Relaxed structures from a DFT study of the reaction O-Ru(C5H5)* + H2 → O-RuH* + CpH (co-reactant's ligand exchange; following O-H* + RuCp2 → O-Ru(C5H5)* + CpH; the grafted Ru is bonded to one O and one OH of the surface) on α-cristobalite SiO2(101) with 4.9 single silanols per nm²

They can include metastable forms and reference structures, such as a clean host or a free molecule. Learned potentials proposed many of the starting structures, and made any amorphous part.

A slab (C5H22O64RuSi32), relaxed in r2SCAN+rVV10 with the first 40 atoms held:
124
Lattice="12.8567 0 0 -2.0524 12.6918 0 0 0 25" pbc="T T F"
H 7.08 2.814 6
H 3.353 5.987 6
H -0.375 9.16 6
H 8.755 12.333 6
H 1.73 0.184 6.474
H 10.859 3.357 6.474
H 7.132 6.53 6.474
H 3.405 9.703 6.474
O 5.86 1.102 7.332
O 2.133 4.275 7.332
O 11.262 7.448 7.332
O 7.535 10.621 7.332
Si 6.589 2.542 7.355
Si 2.862 5.715 7.355
Si -0.866 8.888 7.355
Si 8.264 12.061 7.355
Si 2.254 0.295 7.843
O 9.267 0.518 7.774
Si 11.383 3.467 7.843
O 5.539 3.691 7.774
Si 7.656 6.64 7.843
O 1.812 6.864 7.774
Si 3.929 9.813 7.843
O 10.941 10.037 7.774
O 0 2.816 7.898
O 9.129 5.989 7.898
O 5.402 9.162 7.898
O 1.675 12.335 7.898
Si 5.232 0.017 8.345
O 2.383 1.84 8.29
Si 1.505 3.19 8.345
O 11.512 5.013 8.29
Si 10.634 6.363 8.345
O 7.785 8.186 8.29
Si 6.907 9.536 8.345
O 4.058 11.358 8.29
O 7.806 2.577 8.414
O 4.078 5.75 8.414
O 0.351 8.923 8.414
O 9.481 12.096 8.414
Si 9.104 1.719 8.855
O 10.406 2.675 8.864
Si 5.376 4.89 8.857
O 6.68 5.846 8.865
Si 1.652 8.07 8.859
O 2.959 9.016 8.861
Si 10.779 11.238 8.853
O -0.778 12.195 8.862
O 5.284 0.678 9.805
O 1.515 3.818 9.833
O 10.644 6.993 9.83
O 6.927 10.172 9.825
O 10.572 10.661 10.347
O 8.909 1.149 10.358
O 5.173 4.329 10.361
O 1.468 7.55 10.382
O 1.708 11.693 11.12
Si 4.54 0.413 11.207
O 5.462 8.508 11.246
O -0.024 2.22 11.255
Si 0.83 3.599 11.273
O 9.15 5.356 11.251
Si 9.952 6.766 11.263
Si 6.238 9.932 11.255
O 3.528 1.641 11.477
O -0.132 4.857 11.598
O 8.945 7.988 11.583
O 5.207 11.136 11.565
Si 9.339 1.362 11.906
Si 5.593 4.521 11.914
Si 1.888 7.814 11.928
Si 11.048 10.895 11.88
O -0.338 10.311 12.137
O 10.807 0.77 12.199
O 7.078 3.954 12.186
O 3.351 7.198 12.236
O -1.725 12.47 12.23
O 5.698 0.456 12.347
O 9.435 2.929 12.283
O 5.673 6.086 12.311
O 2.002 9.366 12.334
Si 12.36 1.153 12.389
O 1.974 3.556 12.418
Si 8.628 4.322 12.395
O 11.1 6.782 12.404
Si 4.918 7.506 12.407
O 7.389 9.971 12.393
Si 1.201 10.788 12.398
Si 3.299 2.664 12.713
Si -0.403 5.963 12.749
Si 8.72 9.111 12.731
Si 4.943 12.269 12.69
O 8.274 0.557 12.831
O 4.549 3.694 12.836
O 9.987 10.108 12.829
O 0.823 7.012 12.857
O 1.469 11.661 13.698
O -0.227 1.809 13.859
O 8.88 5.014 13.853
O 5.221 8.218 13.852
H 3.166 0.816 13.956
O 3.014 1.786 14.05
H 6.15 8.183 14.13
O 8.366 8.373 14.145
O 4.593 11.477 14.098
H 0.688 1.746 14.166
H 9.792 4.976 14.173
O -0.731 5.223 14.165
H 4.973 10.59 14.17
H -0.344 4.352 14.31
H 8.724 7.489 14.28
H 2.761 8.297 14.897
H 4.761 0.281 15.409
H 0.375 9.459 15.403
Ru 2.633 11.156 15.397
C 2.554 9.037 15.652
C 1.289 9.621 15.955
H 5.198 0.003 16.067
H 4.571 9.376 16.596
C 3.517 9.609 16.565
C 1.447 10.547 17.034
C 2.836 10.513 17.424
H 0.665 11.134 17.489
H 3.287 11.096 18.212

A slab (C5H22O64RuSi32), relaxed in r2SCAN+rVV10 with the first 40 atoms held:
124
Lattice="12.8567 0 0 -2.0524 12.6918 0 0 0 25" pbc="T T F"
H 7.08 2.814 6
H 3.353 5.987 6
H -0.375 9.16 6
H 8.755 12.333 6
H 1.73 0.184 6.474
H 10.859 3.357 6.474
H 7.132 6.53 6.474
H 3.405 9.703 6.474
O 5.86 1.102 7.332
O 2.133 4.275 7.332
O 11.262 7.448 7.332
O 7.535 10.621 7.332
Si 6.589 2.542 7.355
Si 2.862 5.715 7.355
Si -0.866 8.888 7.355
Si 8.264 12.061 7.355
Si 2.254 0.295 7.843
O 9.267 0.518 7.774
Si 11.383 3.467 7.843
O 5.539 3.691 7.774
Si 7.656 6.64 7.843
O 1.812 6.864 7.774
Si 3.929 9.813 7.843
O 10.941 10.037 7.774
O 0 2.816 7.898
O 9.129 5.989 7.898
O 5.402 9.162 7.898
O 1.675 12.335 7.898
Si 5.232 0.017 8.345
O 2.383 1.84 8.29
Si 1.505 3.19 8.345
O 11.512 5.013 8.29
Si 10.634 6.363 8.345
O 7.785 8.186 8.29
Si 6.907 9.536 8.345
O 4.058 11.358 8.29
O 7.806 2.577 8.414
O 4.078 5.75 8.414
O 0.351 8.923 8.414
O 9.481 12.096 8.414
Si 9.104 1.718 8.854
O 10.406 2.675 8.864
Si 5.377 4.891 8.857
O 6.68 5.846 8.864
Si 1.651 8.07 8.86
O 2.959 9.016 8.861
Si 10.78 11.237 8.853
O -0.778 12.196 8.862
O 5.281 0.671 9.809
O 1.517 3.819 9.832
O 10.642 6.994 9.829
O 6.929 10.172 9.825
O 10.573 10.661 10.347
O 8.912 1.147 10.357
O 5.177 4.333 10.363
O 1.459 7.553 10.381
O 1.714 11.687 11.147
Si 4.543 0.409 11.215
O -0.017 2.21 11.245
O 5.46 8.511 11.244
Si 0.827 3.594 11.268
O 9.147 5.358 11.252
Si 9.951 6.767 11.263
Si 6.238 9.933 11.254
O 3.532 1.639 11.483
O -0.145 4.843 11.593
O 8.944 7.99 11.585
O 5.21 11.142 11.56
Si 9.343 1.363 11.904
Si 5.598 4.527 11.916
Si 1.886 7.798 11.93
Si 11.05 10.891 11.881
O -0.337 10.305 12.133
O 10.811 0.77 12.2
O 7.079 3.953 12.192
O 3.354 7.181 12.208
O -1.721 12.466 12.232
O 9.438 2.93 12.278
O 5.682 6.092 12.316
O 5.701 0.458 12.354
Si 12.365 1.149 12.384
O 1.97 3.555 12.416
Si 8.631 4.322 12.396
O 11.1 6.779 12.402
Si 4.913 7.506 12.403
O 2.002 9.348 12.352
O 7.387 9.972 12.394
Si 1.2 10.771 12.415
Si 3.3 2.672 12.708
Si -0.409 5.95 12.746
Si 8.719 9.113 12.734
Si 4.949 12.27 12.69
O 8.278 0.56 12.832
O 4.548 3.702 12.835
O 9.986 10.11 12.828
O 0.827 6.985 12.852
O 1.466 11.619 13.731
O 5.194 8.226 13.847
O -0.217 1.814 13.85
O 8.887 5.007 13.856
H 3.217 0.84 13.977
H 0.708 1.774 14.134
O 3.013 1.8 14.053
H 6.114 8.183 14.149
O 8.365 8.38 14.149
O 4.606 11.473 14.096
H 9.803 4.98 14.165
O -0.743 5.204 14.158
H 4.993 10.59 14.165
H -0.372 4.325 14.291
H 8.738 7.503 14.296
H 2.636 9.647 14.759
H 3.1 9.622 15.465
Ru 2.649 11.309 15.452
H 4.836 1.453 16.039
H 2.476 0.173 16.242
C 4.676 0.485 16.486
C 1.368 12.513 16.63
C 3.628 12.308 17.056
H 4.689 12.503 17.081
C 1.574 11.252 17.272
H 0.81 10.535 17.525
C 2.984 11.146 17.559
H 3.472 10.313 18.042

A slab (C5H22O64RuSi32), relaxed in r2SCAN+rVV10 with the first 40 atoms held:
124
Lattice="12.8567 0 0 -2.0524 12.6918 0 0 0 25" pbc="T T F"
H 7.08 2.814 6
H 3.353 5.987 6
H -0.375 9.16 6
H 8.755 12.333 6
H 1.73 0.184 6.474
H 10.859 3.357 6.474
H 7.132 6.53 6.474
H 3.405 9.703 6.474
O 5.86 1.102 7.332
O 2.133 4.275 7.332
O 11.262 7.448 7.332
O 7.535 10.621 7.332
Si 6.589 2.542 7.355
Si 2.862 5.715 7.355
Si -0.866 8.888 7.355
Si 8.264 12.061 7.355
Si 2.254 0.295 7.843
O 9.267 0.518 7.774
Si 11.383 3.467 7.843
O 5.539 3.691 7.774
Si 7.656 6.64 7.843
O 1.812 6.864 7.774
Si 3.929 9.813 7.843
O 10.941 10.037 7.774
O 0 2.816 7.898
O 9.129 5.989 7.898
O 5.402 9.162 7.898
O 1.675 12.335 7.898
Si 5.232 0.017 8.345
O 2.383 1.84 8.29
Si 1.505 3.19 8.345
O 11.512 5.013 8.29
Si 10.634 6.363 8.345
O 7.785 8.186 8.29
Si 6.907 9.536 8.345
O 4.058 11.358 8.29
O 7.806 2.577 8.414
O 4.078 5.75 8.414
O 0.351 8.923 8.414
O 9.481 12.096 8.414
Si 9.105 1.718 8.856
O 10.406 2.675 8.865
Si 5.378 4.894 8.856
O 6.681 5.847 8.864
Si 1.65 8.066 8.855
O 2.955 9.018 8.862
Si 10.782 11.237 8.856
O -0.778 12.198 8.861
O 5.237 0.672 9.817
O 1.514 3.834 9.822
O 10.642 6.997 9.828
O 6.944 10.185 9.817
O 8.914 1.146 10.36
O 5.189 4.347 10.367
O 1.455 7.496 10.354
O 10.602 10.659 10.353
O 0.02 2.203 11.245
O 5.457 8.523 11.207
Si 6.247 9.937 11.239
O 1.698 11.725 11.231
Si 4.538 0.437 11.25
Si 0.82 3.613 11.255
O 9.17 5.355 11.26
Si 9.959 6.772 11.266
O 5.214 11.146 11.537
O 3.551 1.672 11.582
O -0.186 4.836 11.573
O 8.945 7.988 11.587
Si 9.361 1.356 11.905
Si 5.628 4.566 11.912
Si 1.903 7.749 11.893
Si 11.073 10.884 11.892
O 10.834 0.772 12.187
O 7.096 3.963 12.194
O 3.375 7.132 12.157
O -0.321 10.289 12.173
O -1.7 12.46 12.238
O 9.445 2.921 12.286
O 5.74 6.132 12.302
O 2.032 9.307 12.251
O 5.728 0.474 12.361
Si 12.39 1.146 12.384
O 1.973 3.637 12.391
Si 8.65 4.321 12.404
O 11.111 6.8 12.402
Si 4.918 7.519 12.369
O 7.388 9.971 12.384
Si 1.232 10.713 12.443
Si 3.298 2.777 12.739
Si -0.412 5.946 12.735
Si 8.722 9.116 12.732
Si 4.97 12.263 12.675
O 8.305 0.538 12.838
O 4.564 3.781 12.847
O 0.849 6.95 12.833
O 9.99 10.11 12.825
O -0.203 1.82 13.847
O 5.155 8.276 13.803
O 1.547 11.399 13.829
O 8.908 4.999 13.865
H 0.721 1.796 14.138
O 2.932 2.052 14.15
O -0.754 5.199 14.145
H 6.067 8.251 14.131
O 8.361 8.393 14.15
H 4.742 10.488 14.056
O 4.586 11.446 14.064
H 9.827 4.981 14.169
H -0.369 4.328 14.29
H 8.738 7.522 14.312
H 3.387 1.219 14.37
H 2.327 9.033 15.337
Ru 2.758 12.015 15.316
H 2.779 8.441 15.379
H 4.824 2.048 16.149
C 4.784 1.036 16.527
H 2.568 0.598 16.569
C 3.581 0.263 16.732
H 6.946 0.536 16.836
C 5.91 0.242 16.906
C 1.933 11.664 17.192
C 3.372 11.653 17.295
H 1.278 10.831 17.402
H 3.976 10.806 17.582

A slab (C5H22O64RuSi32), relaxed in r2SCAN+rVV10 with the first 40 atoms held:
124
Lattice="12.8567 0 0 -2.0524 12.6918 0 0 0 25" pbc="T T F"
H 7.08 2.814 6
H 3.353 5.987 6
H -0.375 9.16 6
H 8.755 12.333 6
H 1.73 0.184 6.474
H 10.859 3.357 6.474
H 7.132 6.53 6.474
H 3.405 9.703 6.474
O 5.86 1.102 7.332
O 2.133 4.275 7.332
O 11.262 7.448 7.332
O 7.535 10.621 7.332
Si 6.589 2.542 7.355
Si 2.862 5.715 7.355
Si -0.866 8.888 7.355
Si 8.264 12.061 7.355
Si 2.254 0.294 7.843
O 9.266 0.518 7.774
Si 11.383 3.467 7.843
O 5.539 3.691 7.774
Si 7.656 6.64 7.843
O 1.812 6.864 7.774
Si 3.929 9.813 7.843
O 10.942 10.037 7.774
O 0 2.816 7.898
O 9.129 5.989 7.898
O 5.402 9.162 7.898
O 1.675 12.335 7.898
Si 5.232 0.017 8.345
O 2.383 1.84 8.29
Si 1.505 3.19 8.345
O 11.512 5.013 8.29
Si 10.634 6.363 8.345
O 7.785 8.186 8.29
Si 6.907 9.536 8.345
O 4.058 11.358 8.29
O 7.806 2.577 8.414
O 4.078 5.75 8.414
O 0.351 8.923 8.414
O 9.48 12.096 8.414
Si 9.105 1.72 8.851
O 10.406 2.676 8.865
Si 5.376 4.889 8.853
O 6.678 5.847 8.864
Si 1.652 8.067 8.857
O 2.956 9.019 8.862
Si 10.781 11.238 8.853
O -0.779 12.198 8.862
O 5.274 0.694 9.799
O 1.52 3.823 9.832
O 10.645 7 9.828
O 6.898 10.175 9.831
O 5.18 4.294 10.342
O 10.595 10.657 10.349
O 8.917 1.143 10.352
O 1.478 7.511 10.366
O 1.704 11.717 11.122
Si 4.536 0.436 11.203
O -0.008 2.238 11.267
Si 0.842 3.618 11.278
O 9.145 5.388 11.261
Si 9.96 6.788 11.268
O 5.456 8.541 11.301
Si 6.237 9.957 11.283
O 3.523 1.656 11.501
O -0.124 4.872 11.6
O 8.965 8.02 11.591
O 5.218 11.169 11.625
Si 9.378 1.382 11.885
Si 5.626 4.509 11.884
Si 1.92 7.782 11.905
Si 11.081 10.903 11.878
O -0.309 10.311 12.149
O 10.834 0.764 12.178
O 9.492 2.952 12.236
O 7.104 3.921 12.155
O 5.728 6.081 12.229
O 3.374 7.15 12.218
O 2.048 9.347 12.248
O -1.684 12.482 12.201
O 5.699 0.487 12.336
Si 12.386 1.152 12.385
O 1.987 3.587 12.424
Si 8.646 4.321 12.382
O 11.111 6.799 12.406
Si 4.938 7.474 12.415
O 7.412 10.005 12.397
Si 1.242 10.758 12.374
Si 3.314 2.702 12.722
Si -0.391 5.982 12.75
Si 8.742 9.146 12.736
Si 4.961 12.345 12.702
O 8.305 0.613 12.834
O 4.574 3.717 12.827
O 10.013 10.137 12.834
O 0.843 7.021 12.853
O 1.598 11.552 13.705
O -0.221 1.781 13.867
O 8.879 4.973 13.858
O 5.225 8.073 13.901
H 3.296 0.929 14.079
O 3.031 1.866 14.088
H 0.684 1.699 14.198
H 9.786 4.929 14.19
O -0.718 5.255 14.172
H 6.156 8.104 14.16
O 8.387 8.429 14.159
O 4.607 11.68 14.181
H -0.269 4.425 14.363
H 8.826 7.597 14.36
H 5.329 11.227 14.628
H -0.561 11.677 15.029
Ru 2.775 10.769 15.201
H 2.96 7.96 15.257
H -1.246 11.728 15.321
H 0.546 9.103 15.729
C 2.772 8.81 15.894
C 1.492 9.421 16.142
H 4.83 9.309 16.638
C 3.774 9.536 16.623
C 1.716 10.558 16.979
C 3.129 10.625 17.275
H 0.965 11.255 17.317
H 3.612 11.388 17.866

A slab (C5H20O64RuSi32), relaxed in r2SCAN+rVV10 with the first 40 atoms held:
122
Lattice="12.8567 0 0 -2.0524 12.6918 0 0 0 25" pbc="T T F"
H 7.08 2.814 6
H 3.353 5.987 6
H -0.375 9.16 6
H 8.755 12.333 6
H 1.73 0.184 6.474
H 10.859 3.357 6.474
H 7.132 6.53 6.474
H 3.405 9.703 6.474
O 5.86 1.102 7.332
O 2.133 4.275 7.332
O 11.262 7.448 7.332
O 7.535 10.621 7.332
Si 6.589 2.542 7.355
Si 2.862 5.715 7.355
Si -0.866 8.888 7.355
Si 8.264 12.061 7.355
Si 2.254 0.295 7.843
O 9.267 0.518 7.774
Si 11.383 3.467 7.843
O 5.539 3.691 7.774
Si 7.656 6.64 7.843
O 1.812 6.864 7.774
Si 3.929 9.813 7.843
O 10.941 10.037 7.774
O 0 2.816 7.898
O 9.129 5.989 7.898
O 5.402 9.162 7.898
O 1.675 12.335 7.898
Si 5.232 0.017 8.345
O 2.383 1.84 8.29
Si 1.505 3.19 8.345
O 11.512 5.013 8.29
Si 10.634 6.363 8.345
O 7.785 8.186 8.29
Si 6.907 9.536 8.345
O 4.058 11.358 8.29
O 7.806 2.577 8.414
O 4.078 5.75 8.414
O 0.351 8.923 8.414
O 9.481 12.096 8.414
Si 9.105 1.72 8.851
O 10.406 2.676 8.864
Si 5.377 4.889 8.853
O 6.678 5.848 8.864
Si 1.652 8.067 8.858
O 2.956 9.019 8.861
Si 10.781 11.238 8.853
O -0.778 12.197 8.862
O 5.273 0.69 9.801
O 1.519 3.824 9.831
O 10.648 7.003 9.825
O 6.897 10.173 9.831
O 5.182 4.294 10.343
O 8.92 1.149 10.355
O 1.478 7.512 10.367
O 10.587 10.662 10.35
O 1.694 11.717 11.121
Si 4.53 0.434 11.203
O 9.142 5.383 11.244
O -0.004 2.227 11.26
Si 0.838 3.613 11.274
Si 9.955 6.785 11.259
O 5.444 8.542 11.295
Si 6.231 9.956 11.281
O 3.519 1.657 11.495
O -0.135 4.863 11.595
O 8.955 8.014 11.577
O 5.217 11.171 11.622
Si 9.371 1.388 11.892
Si 5.618 4.512 11.887
Si 1.909 7.784 11.91
Si 11.067 10.9 11.883
O -0.322 10.311 12.15
O 10.829 0.777 12.194
O 9.481 2.958 12.248
O 7.098 3.933 12.167
O 5.713 6.084 12.23
O 3.364 7.158 12.231
O -1.701 12.476 12.225
O 5.692 0.485 12.337
O 2.03 9.349 12.254
Si 12.383 1.157 12.391
O 1.982 3.588 12.42
Si 8.642 4.331 12.38
O 11.103 6.795 12.4
Si 4.929 7.48 12.416
O 7.404 9.996 12.399
Si 1.227 10.763 12.377
Si 3.307 2.699 12.718
Si -0.402 5.973 12.745
Si 8.732 9.131 12.731
Si 4.955 12.343 12.702
O 8.296 0.614 12.834
O 4.567 3.715 12.827
O 0.831 7.012 12.85
O 10.002 10.124 12.834
O 1.582 11.565 13.704
O 8.886 5.009 13.845
O -0.21 1.805 13.863
O 5.231 8.085 13.897
H 3.275 0.919 14.07
O 3.014 1.859 14.079
H 6.165 8.115 14.148
O 8.38 8.393 14.145
H 0.707 1.752 14.171
H 9.796 4.971 14.168
O -0.735 5.239 14.162
O 4.599 11.67 14.176
H -0.326 4.383 14.329
H 8.76 7.52 14.295
H 5.309 11.183 14.607
H 2.954 7.95 15.194
Ru 2.754 10.758 15.19
H 0.53 9.074 15.662
C 2.756 8.788 15.846
C 1.47 9.388 16.092
H 4.802 9.279 16.624
C 3.746 9.503 16.6
C 1.68 10.51 16.952
C 3.089 10.578 17.263
H 0.923 11.199 17.296
H 3.562 11.332 17.876

A slab (H16O64RuSi32), relaxed in r2SCAN+rVV10 with the first 40 atoms held:
113
Lattice="12.8567 0 0 -2.0524 12.6918 0 0 0 25" pbc="T T F"
H 7.08 2.814 6
H 3.353 5.987 6
H -0.375 9.16 6
H 8.755 12.333 6
H 1.73 0.184 6.474
H 10.859 3.357 6.474
H 7.132 6.53 6.474
H 3.405 9.703 6.474
O 5.86 1.102 7.332
O 2.133 4.275 7.332
O 11.262 7.448 7.332
O 7.535 10.621 7.332
Si 6.589 2.542 7.355
Si 2.862 5.715 7.355
Si -0.866 8.888 7.355
Si 8.264 12.061 7.355
Si 2.254 0.295 7.843
O 9.267 0.518 7.774
Si 11.383 3.467 7.843
O 5.539 3.691 7.774
Si 7.656 6.64 7.843
O 1.812 6.864 7.774
Si 3.929 9.813 7.843
O 10.941 10.037 7.774
O 0 2.816 7.898
O 9.129 5.989 7.898
O 5.402 9.162 7.898
O 1.675 12.335 7.898
Si 5.232 0.017 8.345
O 2.383 1.84 8.29
Si 1.505 3.19 8.345
O 11.512 5.013 8.29
Si 10.634 6.363 8.345
O 7.785 8.186 8.29
Si 6.907 9.536 8.345
O 4.058 11.358 8.29
O 7.806 2.577 8.414
O 4.078 5.75 8.414
O 0.351 8.923 8.414
O 9.481 12.096 8.414
Si 9.105 1.72 8.849
O 10.407 2.674 8.864
Si 5.378 4.893 8.858
O 6.681 5.848 8.863
Si 1.644 8.065 8.85
O 2.958 9.007 8.869
Si 10.782 11.238 8.855
O -0.776 12.195 8.862
O 5.294 0.657 9.818
O 1.545 3.816 9.83
O 10.655 6.993 9.828
O 6.908 10.182 9.829
O 8.911 1.139 10.345
O 1.384 7.49 10.341
O 5.188 4.359 10.373
O 10.591 10.67 10.356
O 1.817 11.57 11.082
Si 4.612 0.315 11.241
O 0.114 2.077 11.189
O 9.214 5.29 11.224
O 5.545 8.423 11.198
Si 0.886 3.5 11.264
Si 9.998 6.708 11.268
Si 6.278 9.872 11.277
O 3.569 1.503 11.578
O -0.169 4.671 11.615
O 8.977 7.902 11.632
O 5.201 11.016 11.698
Si 9.404 1.33 11.874
Si 5.639 4.498 11.925
Si 1.882 7.601 11.871
Si 11.098 10.843 11.889
O 3.382 7.02 11.989
O 10.878 0.729 12.1
O -0.273 10.269 12.092
O 7.128 3.925 12.15
O 9.489 2.885 12.29
Si 4.897 7.437 12.313
O 1.992 9.15 12.343
O -1.673 12.396 12.321
O 5.794 0.395 12.358
Si 12.424 1.091 12.359
O 2.034 3.484 12.402
Si 8.68 4.278 12.382
O 5.717 6.055 12.397
O 11.167 6.7 12.386
O 7.447 9.906 12.391
Si 1.28 10.67 12.358
Si 3.358 2.606 12.747
O 8.386 0.495 12.817
O 4.61 3.636 12.822
Si -0.4 5.796 12.755
O 0.897 6.761 12.831
Si 8.772 9.046 12.762
O 10.053 10.028 12.823
Si 5.033 12.232 12.776
Ru 3.505 10.02 13.632
O 4.947 8.276 13.736
O 1.806 11.362 13.677
O -0.23 1.834 13.8
O 8.919 4.98 13.833
O 3.062 1.837 14.145
H 3.403 0.931 14.223
H 0.65 1.732 14.19
H 9.824 4.933 14.173
O -0.773 5.076 14.165
H 5.785 8.336 14.214
O 8.422 8.368 14.197
H -0.456 4.173 14.29
O 4.875 11.586 14.295
H 8.752 7.479 14.365
H 5.637 11.515 14.879
H 2.928 9.618 15.008

A slab (H16O64RuSi32, net moment 2 μB), relaxed in r2SCAN+rVV10 with the first 40 atoms held:
113
Lattice="12.8567 0 0 -2.0524 12.6918 0 0 0 25" pbc="T T F"
H 7.08 2.814 6
H 3.353 5.987 6
H -0.375 9.16 6
H 8.755 12.333 6
H 1.73 0.184 6.474
H 10.859 3.357 6.474
H 7.132 6.53 6.474
H 3.405 9.703 6.474
O 5.86 1.102 7.332
O 2.133 4.275 7.332
O 11.262 7.448 7.332
O 7.535 10.621 7.332
Si 6.589 2.542 7.355
Si 2.862 5.715 7.355
Si -0.866 8.888 7.355
Si 8.264 12.061 7.355
Si 2.254 0.295 7.843
O 9.267 0.518 7.774
Si 11.383 3.467 7.843
O 5.539 3.691 7.774
Si 7.656 6.64 7.843
O 1.812 6.864 7.774
Si 3.929 9.813 7.843
O 10.941 10.037 7.774
O 0 2.816 7.898
O 9.129 5.989 7.898
O 5.402 9.162 7.898
O 1.675 12.335 7.898
Si 5.232 0.017 8.345
O 2.383 1.84 8.29
Si 1.505 3.19 8.345
O 11.512 5.013 8.29
Si 10.634 6.363 8.345
O 7.785 8.186 8.29
Si 6.907 9.536 8.345
O 4.058 11.358 8.29
O 7.806 2.577 8.414
O 4.078 5.75 8.414
O 0.351 8.923 8.414
O 9.481 12.096 8.414
Si 9.109 1.722 8.849
Si 1.644 8.062 8.838
O 10.408 2.679 8.862
Si 5.379 4.896 8.858
O 6.68 5.851 8.862
O 2.953 9.011 8.868
Si 10.782 11.237 8.858
O -0.775 12.195 8.861
O 5.25 0.628 9.839
O 1.534 3.841 9.82
O 10.659 7.021 9.816
O 6.918 10.15 9.835
O 8.936 1.155 10.349
O 1.388 7.42 10.297
O 5.202 4.376 10.382
O 10.607 10.671 10.362
O 0.094 2.177 11.236
O 9.156 5.411 11.228
Si 4.587 0.436 11.298
Si 0.863 3.6 11.261
Si 9.976 6.806 11.255
Si 6.271 9.987 11.298
O 1.689 11.755 11.336
O 5.441 8.59 11.361
O 3.615 1.694 11.593
O -0.169 4.8 11.588
O 8.984 8.031 11.585
O 5.298 11.24 11.581
Si 1.891 7.648 11.808
Si 9.418 1.422 11.873
Si 5.665 4.583 11.924
Si 11.086 10.883 11.9
O 3.368 7.015 11.993
O 10.877 0.797 12.145
O 2.06 9.233 12.087
O 9.538 2.997 12.201
O 7.135 3.979 12.177
O -0.31 10.259 12.161
O 5.767 6.153 12.339
O -1.658 12.454 12.263
O 5.755 0.462 12.422
Si 12.432 1.144 12.381
O 2.019 3.639 12.394
Si 8.69 4.357 12.373
O 11.135 6.79 12.385
Si 4.857 7.479 12.372
O 7.437 9.995 12.411
Si 1.242 10.634 12.436
Si -0.409 5.917 12.738
Si 5.065 12.342 12.745
O 8.342 0.698 12.833
Si 3.349 2.791 12.753
O 0.868 6.914 12.819
Si 8.755 9.125 12.764
O 4.606 3.804 12.865
O 10.022 10.123 12.852
O -0.192 1.837 13.838
O 8.945 5.021 13.838
O 4.794 8.134 13.903
O 1.717 10.995 13.916
O 4.961 11.493 14.125
H 0.705 1.771 14.193
O 2.992 2.059 14.163
H 9.854 4.977 14.168
O -0.758 5.196 14.153
O 8.42 8.384 14.167
Ru 3.161 9.576 14.162
H -0.369 4.331 14.325
H 8.774 7.501 14.313
H 3.472 1.26 14.405
H 5.619 8.316 14.374
H 4.551 11.837 14.922
H 3.569 9.849 15.668

A slab (H16O64RuSi32), relaxed in r2SCAN+rVV10 with the first 40 atoms held:
113
Lattice="12.8567 0 0 -2.0524 12.6918 0 0 0 25" pbc="T T F"
H 7.08 2.814 6
H 3.353 5.987 6
H -0.375 9.16 6
H 8.755 12.333 6
H 1.73 0.184 6.474
H 10.859 3.357 6.474
H 7.132 6.53 6.474
H 3.405 9.703 6.474
O 5.86 1.102 7.332
O 2.133 4.275 7.332
O 11.262 7.448 7.332
O 7.535 10.621 7.332
Si 6.589 2.542 7.355
Si 2.862 5.715 7.355
Si -0.866 8.888 7.355
Si 8.264 12.061 7.355
Si 2.254 0.295 7.843
O 9.267 0.518 7.774
Si 11.383 3.467 7.843
O 5.539 3.691 7.774
Si 7.656 6.64 7.843
O 1.812 6.864 7.774
Si 3.929 9.813 7.843
O 10.941 10.037 7.774
O 0 2.816 7.898
O 9.129 5.989 7.898
O 5.402 9.162 7.898
O 1.675 12.335 7.898
Si 5.232 0.017 8.345
O 2.383 1.84 8.29
Si 1.505 3.19 8.345
O 11.512 5.013 8.29
Si 10.634 6.363 8.345
O 7.785 8.186 8.29
Si 6.907 9.536 8.345
O 4.058 11.358 8.29
O 7.806 2.577 8.414
O 4.078 5.75 8.414
O 0.351 8.923 8.414
O 9.481 12.096 8.414
Si 9.101 1.718 8.851
O 10.408 2.669 8.867
Si 5.379 4.892 8.854
O 6.682 5.847 8.864
Si 1.65 8.068 8.858
O 2.958 9.016 8.86
Si 10.782 11.236 8.856
O -0.78 12.202 8.863
O 5.254 0.729 9.777
O 10.664 6.995 9.827
O 6.898 10.184 9.828
O 1.524 3.782 9.853
O 8.884 1.136 10.348
O 5.198 4.325 10.36
O 1.458 7.522 10.365
O 10.607 10.651 10.35
O 1.786 11.659 11.103
Si 4.555 0.401 11.184
O 9.254 5.298 11.247
O 0.037 2.188 11.337
Si 0.878 3.572 11.314
Si 10.009 6.733 11.272
O 5.556 8.454 11.264
Si 6.295 9.891 11.294
O 3.532 1.601 11.543
O 8.976 7.922 11.618
O -0.082 4.82 11.653
O 5.236 11.043 11.723
Si 9.379 1.316 11.877
Si 5.684 4.504 11.895
Si 1.953 7.769 11.894
Si -1.73 10.838 11.879
O 10.838 0.661 12.084
O 7.165 3.909 12.126
O 3.414 7.107 12.103
O -0.248 10.277 12.101
O 5.789 0.465 12.242
O 9.523 2.871 12.278
O 5.761 6.053 12.329
O 2.101 9.319 12.281
O -1.684 12.41 12.267
Si 12.37 1.071 12.38
Si 8.714 4.267 12.381
O 11.168 6.771 12.399
Si 4.956 7.452 12.398
O 7.491 9.954 12.377
Si 1.296 10.74 12.392
O 2.034 3.525 12.458
Si 3.385 2.682 12.732
Si 4.997 12.267 12.739
O 8.338 0.534 12.85
O 4.655 3.665 12.83
Si -0.34 5.965 12.774
Si 8.791 9.068 12.752
O 10.086 10.03 12.828
O 0.909 6.978 12.853
O 1.57 11.535 13.721
O 8.936 4.94 13.848
O -0.264 1.735 13.863
O 5.124 8.156 13.855
O 3.24 1.9 14.186
H 9.843 4.924 14.18
O -0.694 5.275 14.208
H 6.019 8.189 14.217
O 8.424 8.382 14.182
O 4.518 11.737 14.234
H 4.294 10.8 14.331
Ru 4.78 0.384 14.4
H 2.367 1.563 14.425
H 8.813 7.526 14.382
H -0.136 4.552 14.506
H 12.278 1.223 14.612
H 4.255 0.163 15.862
